Relaxed structures from a DFT study of an adlayer of CH3C on Al-terminated γ-TiAl(110)

They can include metastable forms and reference structures, such as a clean host or a free molecule. Learned potentials proposed many of the starting structures, and made any amorphous part.

A slab (Al48C2H3Ti36), relaxed in rev-vdW-DF2 with the first 48 atoms held:
89
Lattice="12.1905 0 0 -4.0635 11.2331 0 0 0 25" pbc="T T F"
Al 0 1.404 6
Al 4.064 1.404 6
Al 8.127 1.404 6
Al 0 4.212 6
Al 4.064 4.212 6
Al 8.127 4.212 6
Al 0 7.021 6
Al 4.064 7.021 6
Al 8.127 7.021 6
Al 0 9.829 6
Al 4.064 9.829 6
Al 8.127 9.829 6
Ti 2.032 0 7.404
Ti 6.095 0 7.404
Ti 10.159 0 7.404
Ti 2.032 2.808 7.404
Ti 6.095 2.808 7.404
Ti 10.159 2.808 7.404
Ti -2.032 5.617 7.404
Ti 2.032 5.617 7.404
Ti 6.095 5.617 7.404
Ti -2.032 8.425 7.404
Ti 2.032 8.425 7.404
Ti 6.095 8.425 7.404
Al 0 1.404 8.808
Al 4.064 1.404 8.808
Al 8.127 1.404 8.808
Al 0 4.212 8.808
Al 4.064 4.212 8.808
Al 8.127 4.212 8.808
Al 0 7.021 8.808
Al 4.064 7.021 8.808
Al 8.127 7.021 8.808
Al 0 9.829 8.808
Al 4.064 9.829 8.808
Al 8.127 9.829 8.808
Ti 2.032 0 10.212
Ti 6.095 0 10.212
Ti 10.159 0 10.212
Ti 2.032 2.808 10.212
Ti 6.095 2.808 10.212
Ti 10.159 2.808 10.212
Ti -2.032 5.617 10.212
Ti 2.032 5.617 10.212
Ti 6.095 5.617 10.212
Ti -2.032 8.425 10.212
Ti 2.032 8.425 10.212
Ti 6.095 8.425 10.212
Al 0.003 1.408 11.634
Al 4.062 1.402 11.634
Al 8.127 1.411 11.632
Al -0.004 4.214 11.63
Al 4.068 4.211 11.629
Al 8.127 4.213 11.641
Al 0.001 7.022 11.636
Al 4.061 7.016 11.635
Al 8.127 7.013 11.634
Al 0.001 9.828 11.637
Al 4.064 9.821 11.63
Al 8.126 9.835 11.63
Ti 6.118 -0.001 13.037
Ti 10.142 0.008 13.033
Ti -2.053 8.424 13.04
Ti 2.037 8.41 13.049
Ti 6.11 8.416 13.034
Ti 2.026 0.012 13.052
Ti 2.034 2.827 13.101
Ti 6.089 2.804 13.058
Ti 10.164 2.809 13.06
Ti -2.022 5.62 13.065
Ti 2.031 5.582 13.134
Ti 6.085 5.615 13.066
Al -0.031 1.379 14.351
Al 4.093 1.371 14.35
Al 8.129 1.409 14.361
Al -0.044 4.213 14.392
Al 4.108 4.208 14.391
Al 8.126 4.212 14.364
Al 4.096 7.046 14.355
Al 8.125 7.015 14.361
Al -0.033 7.054 14.354
Al 0.004 9.829 14.358
Al 4.068 9.824 14.362
Al 8.119 9.834 14.362
C 2.031 4.267 14.756
C 2.033 4.167 16.295
H 2.029 3.124 16.654
H 2.912 4.67 16.75
H 1.161 4.679 16.752

A slab (Al48C8H12Ti36), relaxed in rev-vdW-DF2 with the first 48 atoms held:
104
Lattice="12.1905 0 0 -4.0635 11.2331 0 0 0 25" pbc="T T F"
Al 0 1.404 6
Al 4.064 1.404 6
Al 8.127 1.404 6
Al 0 4.212 6
Al 4.064 4.212 6
Al 8.127 4.212 6
Al 0 7.021 6
Al 4.064 7.021 6
Al 8.127 7.021 6
Al 0 9.829 6
Al 4.064 9.829 6
Al 8.127 9.829 6
Ti 2.032 0 7.404
Ti 6.095 0 7.404
Ti 10.159 0 7.404
Ti 2.032 2.808 7.404
Ti 6.095 2.808 7.404
Ti 10.159 2.808 7.404
Ti -2.032 5.617 7.404
Ti 2.032 5.617 7.404
Ti 6.095 5.617 7.404
Ti -2.032 8.425 7.404
Ti 2.032 8.425 7.404
Ti 6.095 8.425 7.404
Al 0 1.404 8.808
Al 4.064 1.404 8.808
Al 8.127 1.404 8.808
Al 0 4.212 8.808
Al 4.064 4.212 8.808
Al 8.127 4.212 8.808
Al 0 7.021 8.808
Al 4.064 7.021 8.808
Al 8.127 7.021 8.808
Al 0 9.829 8.808
Al 4.064 9.829 8.808
Al 8.127 9.829 8.808
Ti 2.032 0 10.212
Ti 6.095 0 10.212
Ti 10.159 0 10.212
Ti 2.032 2.808 10.212
Ti 6.095 2.808 10.212
Ti 10.159 2.808 10.212
Ti -2.032 5.617 10.212
Ti 2.032 5.617 10.212
Ti 6.095 5.617 10.212
Ti -2.032 8.425 10.212
Ti 2.032 8.425 10.212
Ti 6.095 8.425 10.212
Al 0 1.389 11.621
Al 4.066 1.421 11.61
Al 8.126 1.403 11.642
Al 0.001 4.227 11.621
Al 4.065 4.214 11.642
Al 8.124 4.195 11.61
Al -0.001 7.019 11.642
Al 4.063 7.005 11.621
Al 8.13 7.038 11.61
Al -0.003 9.812 11.61
Al 4.064 9.844 11.621
Al 8.128 9.83 11.642
Ti 2.102 0.016 13.105
Ti 10.159 0 13.08
Ti 1.978 2.79 13.114
Ti 6.095 2.808 13.08
Ti 10.213 2.825 13.112
Ti 2.031 5.616 13.08
Ti 6.166 5.633 13.105
Ti 10.089 5.599 13.108
Ti -2.032 8.425 13.08
Ti 2.086 8.442 13.114
Ti 6.041 8.407 13.115
Ti 1.962 11.216 13.106
Al 8.125 1.401 14.328
Al 4.067 4.216 14.328
Al -0.002 7.018 14.329
Al 8.131 9.832 14.328
Al -0.02 1.347 14.362
Al 4.085 1.459 14.36
Al 8.105 4.157 14.36
Al 0.02 4.27 14.362
Al 4.043 6.963 14.362
Al 8.148 7.076 14.36
Al -0.022 9.774 14.36
Al 4.083 9.887 14.363
C 2.033 1.411 14.739
C 10.158 4.208 14.739
C 6.096 7.028 14.739
C 2.03 9.822 14.739
C 2.119 1.399 16.28
C 10.072 4.21 16.281
C 6.183 7.014 16.281
C 1.943 9.831 16.281
H 1.692 0.479 16.719
H 3.166 1.441 16.659
H 1.62 2.275 16.735
H 10.542 3.315 16.728
H 9.025 4.203 16.66
H -1.661 5.113 16.727
H 5.763 6.09 16.718
H 7.229 7.065 16.66
H 5.677 7.886 16.737
H 2.436 8.951 16.734
H 0.896 9.797 16.66
H 2.377 10.748 16.721

A slab (Al48C8H12Ti36), relaxed in rev-vdW-DF2 with the first 48 atoms held:
104
Lattice="12.1905 0 0 -4.0635 11.2331 0 0 0 25" pbc="T T F"
Al 0 1.404 6
Al 4.064 1.404 6
Al 8.127 1.404 6
Al 0 4.212 6
Al 4.064 4.212 6
Al 8.127 4.212 6
Al 0 7.021 6
Al 4.064 7.021 6
Al 8.127 7.021 6
Al 0 9.829 6
Al 4.064 9.829 6
Al 8.127 9.829 6
Ti 2.032 0 7.404
Ti 6.095 0 7.404
Ti 10.159 0 7.404
Ti 2.032 2.808 7.404
Ti 6.095 2.808 7.404
Ti 10.159 2.808 7.404
Ti -2.032 5.617 7.404
Ti 2.032 5.617 7.404
Ti 6.095 5.617 7.404
Ti -2.032 8.425 7.404
Ti 2.032 8.425 7.404
Ti 6.095 8.425 7.404
Al 0 1.404 8.808
Al 4.064 1.404 8.808
Al 8.127 1.404 8.808
Al 0 4.212 8.808
Al 4.064 4.212 8.808
Al 8.127 4.212 8.808
Al 0 7.021 8.808
Al 4.064 7.021 8.808
Al 8.127 7.021 8.808
Al 0 9.829 8.808
Al 4.064 9.829 8.808
Al 8.127 9.829 8.808
Ti 2.032 0 10.212
Ti 6.095 0 10.212
Ti 10.159 0 10.212
Ti 2.032 2.808 10.212
Ti 6.095 2.808 10.212
Ti 10.159 2.808 10.212
Ti -2.032 5.617 10.212
Ti 2.032 5.617 10.212
Ti 6.095 5.617 10.212
Ti -2.032 8.425 10.212
Ti 2.032 8.425 10.212
Ti 6.095 8.425 10.212
Al 0 1.389 11.621
Al 4.066 1.421 11.61
Al 8.127 1.403 11.641
Al 0.001 4.228 11.621
Al 4.064 4.213 11.641
Al 8.124 4.196 11.61
Al 0 7.02 11.641
Al 4.063 7.005 11.621
Al 8.13 7.037 11.61
Al -0.003 9.813 11.61
Al 4.064 9.844 11.621
Al 8.128 9.83 11.641
Ti 2.101 0.018 13.106
Ti 10.159 0 13.081
Ti 1.977 2.792 13.114
Ti 6.095 2.808 13.077
Ti 10.214 2.825 13.112
Ti 2.032 5.617 13.081
Ti 6.164 5.635 13.106
Ti 10.09 5.598 13.107
Ti -2.032 8.425 13.077
Ti 2.087 8.441 13.112
Ti 6.04 8.409 13.113
Ti 1.963 11.215 13.108
Al 8.123 1.402 14.328
Al 4.068 4.215 14.328
Al -0.004 7.018 14.328
Al 8.131 9.832 14.328
Al -0.019 1.348 14.365
Al 4.086 1.46 14.356
Al 8.104 4.157 14.356
Al 0.019 4.269 14.365
Al 4.044 6.964 14.365
Al 8.15 7.076 14.356
Al -0.023 9.773 14.356
Al 4.082 9.885 14.365
C 2.035 1.41 14.739
C 10.156 4.211 14.739
C 6.098 7.026 14.739
C 2.029 9.83 14.739
C 2.122 1.401 16.28
C 10.07 4.211 16.28
C 6.184 7.019 16.28
C 1.945 9.825 16.28
H 1.682 0.488 16.721
H 3.17 1.429 16.657
H 1.634 2.284 16.734
H 10.515 3.302 16.726
H 9.023 4.236 16.658
H -1.636 5.099 16.728
H 5.736 6.111 16.723
H 7.233 7.038 16.657
H 5.705 7.907 16.732
H 2.364 8.902 16.721
H 0.898 9.881 16.659
H 2.455 10.697 16.731

A slab (Al48C8H12Ti36), relaxed in rev-vdW-DF2 with the first 48 atoms held:
104
Lattice="12.1905 0 0 -4.0635 11.2331 0 0 0 25" pbc="T T F"
Al 0 1.404 6
Al 4.064 1.404 6
Al 8.127 1.404 6
Al 0 4.212 6
Al 4.064 4.212 6
Al 8.127 4.212 6
Al 0 7.021 6
Al 4.064 7.021 6
Al 8.127 7.021 6
Al 0 9.829 6
Al 4.064 9.829 6
Al 8.127 9.829 6
Ti 2.032 0 7.404
Ti 6.095 0 7.404
Ti 10.159 0 7.404
Ti 2.032 2.808 7.404
Ti 6.095 2.808 7.404
Ti 10.159 2.808 7.404
Ti -2.032 5.617 7.404
Ti 2.032 5.617 7.404
Ti 6.095 5.617 7.404
Ti -2.032 8.425 7.404
Ti 2.032 8.425 7.404
Ti 6.095 8.425 7.404
Al 0 1.404 8.808
Al 4.064 1.404 8.808
Al 8.127 1.404 8.808
Al 0 4.212 8.808
Al 4.064 4.212 8.808
Al 8.127 4.212 8.808
Al 0 7.021 8.808
Al 4.064 7.021 8.808
Al 8.127 7.021 8.808
Al 0 9.829 8.808
Al 4.064 9.829 8.808
Al 8.127 9.829 8.808
Ti 2.032 0 10.212
Ti 6.095 0 10.212
Ti 10.159 0 10.212
Ti 2.032 2.808 10.212
Ti 6.095 2.808 10.212
Ti 10.159 2.808 10.212
Ti -2.032 5.617 10.212
Ti 2.032 5.617 10.212
Ti 6.095 5.617 10.212
Ti -2.032 8.425 10.212
Ti 2.032 8.425 10.212
Ti 6.095 8.425 10.212
Al -0.002 1.405 11.631
Al 4.066 1.402 11.603
Al 8.121 1.406 11.635
Al -0.002 4.215 11.634
Al 4.059 4.227 11.615
Al 8.126 4.198 11.621
Al 0.005 7.006 11.615
Al 4.066 7.018 11.634
Al 8.128 7.035 11.621
Al -0.003 9.831 11.603
Al 4.066 9.828 11.631
Al 8.133 9.827 11.635
Ti 2.055 0.021 13.106
Ti 10.159 0 13.067
Ti 2.071 2.789 13.107
Ti 6.042 2.83 13.11
Ti 10.16 2.809 13.072
Ti 2.032 5.616 13.075
Ti 6.152 5.595 13.118
Ti 10.103 5.637 13.118
Ti -1.978 8.402 13.111
Ti 1.992 8.443 13.107
Ti 6.094 8.424 13.072
Ti 2.008 11.212 13.106
Al 4.075 1.405 14.34
Al 8.162 1.399 14.324
Al 0 4.205 14.327
Al 4.064 7.028 14.327
Al -0.012 9.828 14.34
Al 8.092 9.834 14.324
Al -0.032 1.407 14.373
Al 8.146 4.154 14.365
Al 4.039 4.27 14.354
Al 0.024 6.962 14.354
Al 8.108 7.079 14.365
Al 4.096 9.826 14.373
C 2.029 1.412 14.741
C 6.094 4.23 14.748
C -2.031 7.005 14.748
C 2.035 9.82 14.741
C 2.14 1.407 16.279
C 6.007 4.215 16.288
C -1.944 7.015 16.288
C 1.924 9.828 16.28
H 3.194 1.436 16.642
H 0.87 9.782 16.643
H 1.706 0.494 16.728
H 1.656 2.289 16.738
H 6.448 3.301 16.725
H 4.959 4.241 16.664
H 6.495 5.097 16.745
H 9.785 6.118 16.741
H -0.895 7.021 16.664
H -2.411 7.914 16.73
H 2.421 8.955 16.741
H 2.343 10.749 16.725

A slab (Al48C8H12Ti36), relaxed in rev-vdW-DF2 with the first 48 atoms held:
104
Lattice="12.1905 0 0 -4.0635 11.2331 0 0 0 25" pbc="T T F"
Al 0 1.404 6
Al 4.064 1.404 6
Al 8.127 1.404 6
Al 0 4.212 6
Al 4.064 4.212 6
Al 8.127 4.212 6
Al 0 7.021 6
Al 4.064 7.021 6
Al 8.127 7.021 6
Al 0 9.829 6
Al 4.064 9.829 6
Al 8.127 9.829 6
Ti 2.032 0 7.404
Ti 6.095 0 7.404
Ti 10.159 0 7.404
Ti 2.032 2.808 7.404
Ti 6.095 2.808 7.404
Ti 10.159 2.808 7.404
Ti -2.032 5.617 7.404
Ti 2.032 5.617 7.404
Ti 6.095 5.617 7.404
Ti -2.032 8.425 7.404
Ti 2.032 8.425 7.404
Ti 6.095 8.425 7.404
Al 0 1.404 8.808
Al 4.064 1.404 8.808
Al 8.127 1.404 8.808
Al 0 4.212 8.808
Al 4.064 4.212 8.808
Al 8.127 4.212 8.808
Al 0 7.021 8.808
Al 4.064 7.021 8.808
Al 8.127 7.021 8.808
Al 0 9.829 8.808
Al 4.064 9.829 8.808
Al 8.127 9.829 8.808
Ti 2.032 0 10.212
Ti 6.095 0 10.212
Ti 10.159 0 10.212
Ti 2.032 2.808 10.212
Ti 6.095 2.808 10.212
Ti 10.159 2.808 10.212
Ti -2.032 5.617 10.212
Ti 2.032 5.617 10.212
Ti 6.095 5.617 10.212
Ti -2.032 8.425 10.212
Ti 2.032 8.425 10.212
Ti 6.095 8.425 10.212
Al 0.003 1.402 11.603
Al 4.058 1.406 11.635
Al 8.124 1.406 11.631
Al -0.005 4.227 11.615
Al 4.063 4.198 11.621
Al 8.125 4.215 11.633
Al 0.002 7.019 11.634
Al 4.065 7.035 11.622
Al 8.132 7.006 11.615
Al 0.003 9.828 11.631
Al 4.069 9.827 11.635
Al 8.125 9.831 11.604
Ti 6.096 0.001 13.067
Ti 10.181 0.023 13.109
Ti 1.979 2.83 13.107
Ti 6.097 2.81 13.071
Ti 10.198 2.791 13.103
Ti -2.031 5.617 13.076
Ti 2.089 5.595 13.122
Ti 6.038 5.638 13.12
Ti -2.07 8.445 13.11
Ti 2.03 8.424 13.072
Ti 6.149 8.403 13.109
Ti -2.056 11.213 13.104
Al 0.012 1.405 14.341
Al 4.098 1.399 14.323
Al 8.127 4.205 14.326
Al 0.001 7.028 14.328
Al 4.028 9.834 14.324
Al 8.115 9.829 14.34
Al 8.094 1.408 14.373
Al 4.083 4.153 14.364
Al -0.024 4.27 14.355
Al 8.151 6.963 14.354
Al 4.044 7.08 14.366
Al 0.033 9.827 14.373
C 10.155 1.404 14.74
C 2.031 4.237 14.748
C 6.096 7.003 14.749
C -2.028 9.812 14.742
C 10.263 1.42 16.279
C 1.949 4.203 16.288
C 6.184 7.02 16.289
C -2.131 9.834 16.281
H 11.314 1.338 16.645
H 9.736 0.567 16.745
H 9.875 2.357 16.718
H 2.294 3.24 16.707
H 0.911 4.338 16.669
H 5.701 6.138 16.747
H 7.233 7 16.664
H 5.74 7.934 16.725
H -3.176 9.714 16.65
H -1.775 10.787 16.712
H 2.528 5.02 16.759
H -1.571 9.004 16.75

A slab (Al48C12H18Ti36), relaxed in rev-vdW-DF2 with the first 48 atoms held:
114
Lattice="12.1905 0 0 -4.0635 11.2331 0 0 0 25" pbc="T T F"
Al 0 1.404 6
Al 4.064 1.404 6
Al 8.127 1.404 6
Al 0 4.212 6
Al 4.064 4.212 6
Al 8.127 4.212 6
Al 0 7.021 6
Al 4.064 7.021 6
Al 8.127 7.021 6
Al 0 9.829 6
Al 4.064 9.829 6
Al 8.127 9.829 6
Ti 2.032 0 7.404
Ti 6.095 0 7.404
Ti 10.159 0 7.404
Ti 2.032 2.808 7.404
Ti 6.095 2.808 7.404
Ti 10.159 2.808 7.404
Ti -2.032 5.617 7.404
Ti 2.032 5.617 7.404
Ti 6.095 5.617 7.404
Ti -2.032 8.425 7.404
Ti 2.032 8.425 7.404
Ti 6.095 8.425 7.404
Al 0 1.404 8.808
Al 4.064 1.404 8.808
Al 8.127 1.404 8.808
Al 0 4.212 8.808
Al 4.064 4.212 8.808
Al 8.127 4.212 8.808
Al 0 7.021 8.808
Al 4.064 7.021 8.808
Al 8.127 7.021 8.808
Al 0 9.829 8.808
Al 4.064 9.829 8.808
Al 8.127 9.829 8.808
Ti 2.032 0 10.212
Ti 6.095 0 10.212
Ti 10.159 0 10.212
Ti 2.032 2.808 10.212
Ti 6.095 2.808 10.212
Ti 10.159 2.808 10.212
Ti -2.032 5.617 10.212
Ti 2.032 5.617 10.212
Ti 6.095 5.617 10.212
Ti -2.032 8.425 10.212
Ti 2.032 8.425 10.212
Ti 6.095 8.425 10.212
Al -0.001 1.403 11.614
Al 4.077 1.409 11.607
Al 8.116 1.398 11.623
Al 4.062 4.231 11.625
Al 8.122 4.179 11.597
Al -0.002 6.985 11.64
Al 8.123 7.057 11.595
Al -0.011 9.836 11.592
Al 4.068 9.811 11.644
Al 8.145 9.821 11.633
Al -0.005 4.218 11.675
Al 4.063 7.013 11.686
Ti 10.155 2.796 13.049
Ti 1.968 8.457 13.038
Ti 6.114 11.223 12.996
Ti 2.076 0.032 13.063
Ti 2.066 2.771 13.097
Ti 6.076 2.821 13.089
Ti 6.214 5.575 13.101
Ti 10.037 5.646 13.051
Ti -1.961 8.407 13.127
Ti 2.004 11.205 13.103
Ti 6.045 8.421 13.234
Ti 1.954 5.589 13.286
Al 8.19 1.378 14.313
Al 8.169 4.134 14.342
Al 4.1 4.236 14.326
Al 8.145 7.093 14.32
Al -0.016 9.848 14.346
Al 8.155 9.857 14.306
Al -0.06 1.378 14.357
Al 4.082 1.411 14.35
Al -0.039 7.032 14.41
Al 3.938 6.965 14.416
Al 4.055 9.884 14.412
Al -0.243 4.128 14.462
C 1.998 1.534 14.744
C -2.044 6.864 14.747
C 2.028 9.61 14.747
C 6.127 4.333 14.759
C 1.072 5.472 15.135
C 5.233 8.326 15.108
C 2.057 1.412 16.279
C 6.118 4.24 16.298
C -2.186 6.852 16.284
C 1.912 9.655 16.286
H 1.951 0.371 16.63
C 1.488 5.481 16.6
H 8.944 6.915 16.629
C 5.648 8.367 16.57
H 3.013 1.796 16.7
H 6.124 3.197 16.661
H 5.23 4.737 16.743
H -1.795 5.915 16.723
H 0.88 9.447 16.653
H 2.192 10.634 16.712
H 1.271 2.015 16.776
H 6.988 4.753 16.758
H 2.186 6.314 16.815
H -1.684 7.708 16.772
H 2.539 8.877 16.762
H 6.359 9.194 16.76
H 2.032 4.551 16.854
H 6.167 7.431 16.854
H 0.649 5.564 17.314
H 4.811 8.486 17.281

A slab (Al48C12H18Ti36), relaxed in rev-vdW-DF2 with the first 48 atoms held:
114
Lattice="12.1905 0 0 -4.0635 11.2331 0 0 0 25" pbc="T T F"
Al 0 1.404 6
Al 4.064 1.404 6
Al 8.127 1.404 6
Al 0 4.212 6
Al 4.064 4.212 6
Al 8.127 4.212 6
Al 0 7.021 6
Al 4.064 7.021 6
Al 8.127 7.021 6
Al 0 9.829 6
Al 4.064 9.829 6
Al 8.127 9.829 6
Ti 2.032 0 7.404
Ti 6.095 0 7.404
Ti 10.159 0 7.404
Ti 2.032 2.808 7.404
Ti 6.095 2.808 7.404
Ti 10.159 2.808 7.404
Ti -2.032 5.617 7.404
Ti 2.032 5.617 7.404
Ti 6.095 5.617 7.404
Ti -2.032 8.425 7.404
Ti 2.032 8.425 7.404
Ti 6.095 8.425 7.404
Al 0 1.404 8.808
Al 4.064 1.404 8.808
Al 8.127 1.404 8.808
Al 0 4.212 8.808
Al 4.064 4.212 8.808
Al 8.127 4.212 8.808
Al 0 7.021 8.808
Al 4.064 7.021 8.808
Al 8.127 7.021 8.808
Al 0 9.829 8.808
Al 4.064 9.829 8.808
Al 8.127 9.829 8.808
Ti 2.032 0 10.212
Ti 6.095 0 10.212
Ti 10.159 0 10.212
Ti 2.032 2.808 10.212
Ti 6.095 2.808 10.212
Ti 10.159 2.808 10.212
Ti -2.032 5.617 10.212
Ti 2.032 5.617 10.212
Ti 6.095 5.617 10.212
Ti -2.032 8.425 10.212
Ti 2.032 8.425 10.212
Ti 6.095 8.425 10.212
Al 0.003 1.399 11.615
Al 4.08 1.406 11.616
Al 8.115 1.399 11.62
Al -0.005 4.21 11.616
Al 4.062 4.218 11.618
Al 8.127 4.2 11.61
Al -0.005 6.986 11.598
Al 8.126 7.04 11.608
Al 8.137 9.81 11.623
Al -0.007 9.853 11.591
Al 4.059 7.03 11.675
Al 4.068 9.817 11.653
Ti 1.916 8.45 13.04
Ti 2.059 0.028 13.11
Ti 10.175 0.028 13.106
Ti 2.053 2.77 13.11
Ti 6.088 2.846 13.109
Ti 10.143 2.769 13.115
Ti 2.033 5.598 13.055
Ti 6.15 5.599 13.096
Ti 10.112 5.618 13.099
Ti -1.936 8.389 13.103
Ti 2.028 11.206 13.143
Ti 6.028 8.42 13.255
Al 0.003 1.407 14.296
Al 0.016 4.204 14.296
Al 8.132 4.207 14.345
Al 0.043 6.936 14.338
Al 8.165 7.065 14.315
Al -0.023 9.843 14.336
Al 8.191 9.81 14.29
Al 4.087 1.41 14.351
Al 8.107 1.405 14.355
Al 4.031 4.245 14.353
Al 4.01 9.845 14.404
Al 3.828 6.97 14.455
C -1.995 6.989 14.734
C 2.001 9.657 14.749
C 10.154 1.275 14.777
C 2.033 1.413 14.762
C 6.073 4.362 14.762
C 5.168 8.303 15.114
C 10.174 1.336 16.315
C 2.092 1.409 16.301
C 6.111 4.28 16.302
C -2.091 7.002 16.271
C 1.871 9.63 16.288
H 9.046 7.022 16.638
C 5.615 8.332 16.57
H 0.813 9.602 16.64
H 1.609 0.513 16.737
H 11.01 0.746 16.747
H 3.133 1.396 16.696
H 1.627 2.311 16.741
H 10.257 2.368 16.698
H 6.031 3.244 16.675
H 7.048 4.703 16.727
H -1.642 6.099 16.727
H -1.618 7.897 16.718
H 2.338 8.726 16.722
H 6.345 9.145 16.748
H 9.261 0.896 16.769
H 5.297 4.868 16.773
H 6.127 7.388 16.837
H 2.31 10.521 16.773
H 4.794 8.462 17.297

A slab (Al48C12H18Ti36), relaxed in rev-vdW-DF2 with the first 48 atoms held:
114
Lattice="12.1905 0 0 -4.0635 11.2331 0 0 0 25" pbc="T T F"
Al 0 1.404 6
Al 4.064 1.404 6
Al 8.127 1.404 6
Al 0 4.212 6
Al 4.064 4.212 6
Al 8.127 4.212 6
Al 0 7.021 6
Al 4.064 7.021 6
Al 8.127 7.021 6
Al 0 9.829 6
Al 4.064 9.829 6
Al 8.127 9.829 6
Ti 2.032 0 7.404
Ti 6.095 0 7.404
Ti 10.159 0 7.404
Ti 2.032 2.808 7.404
Ti 6.095 2.808 7.404
Ti 10.159 2.808 7.404
Ti -2.032 5.617 7.404
Ti 2.032 5.617 7.404
Ti 6.095 5.617 7.404
Ti -2.032 8.425 7.404
Ti 2.032 8.425 7.404
Ti 6.095 8.425 7.404
Al 0 1.404 8.808
Al 4.064 1.404 8.808
Al 8.127 1.404 8.808
Al 0 4.212 8.808
Al 4.064 4.212 8.808
Al 8.127 4.212 8.808
Al 0 7.021 8.808
Al 4.064 7.021 8.808
Al 8.127 7.021 8.808
Al 0 9.829 8.808
Al 4.064 9.829 8.808
Al 8.127 9.829 8.808
Ti 2.032 0 10.212
Ti 6.095 0 10.212
Ti 10.159 0 10.212
Ti 2.032 2.808 10.212
Ti 6.095 2.808 10.212
Ti 10.159 2.808 10.212
Ti -2.032 5.617 10.212
Ti 2.032 5.617 10.212
Ti 6.095 5.617 10.212
Ti -2.032 8.425 10.212
Ti 2.032 8.425 10.212
Ti 6.095 8.425 10.212
Al 0.004 1.41 11.642
Al 4.051 1.39 11.595
Al 8.142 1.429 11.638
Al -0.006 4.176 11.596
Al 4.06 4.254 11.633
Al 8.125 6.998 11.619
Al -0.001 7.056 11.597
Al 0.004 9.836 11.626
Al 4.056 9.821 11.607
Al 8.137 9.838 11.61
Al 8.129 4.217 11.693
Al 4.057 7.022 11.68
Ti 6.008 2.783 13.032
Ti 1.91 5.596 13.046
Ti -2.014 11.229 13.044
Ti 6.082 11.2 13.046
Ti 6.128 0.044 13.086
Ti 2.104 2.834 13.114
Ti -1.913 5.654 13.104
Ti -2.065 8.405 13.075
Ti 2.026 8.449 13.062
Ti 6.154 8.47 13.102
Ti 10.117 2.804 13.246
Ti 6.016 5.646 13.283
Al 0.076 1.385 14.313
Al 4.029 1.354 14.347
Al 0.019 4.149 14.321
Al 8.162 6.999 14.328
Al 0.041 7.099 14.342
Al 0.011 9.843 14.32
Al 4.032 9.821 14.344
Al 8.088 1.382 14.402
Al 4.025 4.198 14.408
Al 8.005 4.267 14.406
Al 8.161 9.87 14.35
Al 3.821 7.099 14.457
C 6.066 1.617 14.741
C 2.022 4.357 14.739
C 6.083 9.73 14.744
C -2.003 6.919 14.754
C 9.283 2.89 15.115
C 5.137 5.754 15.132
C 5.982 1.579 16.283
C 1.88 4.369 16.276
C -2.005 7.012 16.294
C 6.101 9.855 16.281
C 9.71 2.887 16.575
H 0.819 4.327 16.621
C 5.547 5.759 16.599
H 6.093 10.902 16.629
H 6.248 0.594 16.706
H 4.964 1.812 16.669
H 6.638 2.342 16.744
H 2.288 5.298 16.717
H -1.128 6.504 16.75
H 9.304 6.508 16.744
H -2.005 8.054 16.657
H 6.995 9.372 16.731
H 10.464 2.1 16.77
H 2.366 3.503 16.762
H 10.188 3.849 16.842
H 6.248 4.93 16.822
H 6.087 6.692 16.848
H 5.238 9.345 16.756
H 8.886 2.736 17.295
H 4.707 5.676 17.311
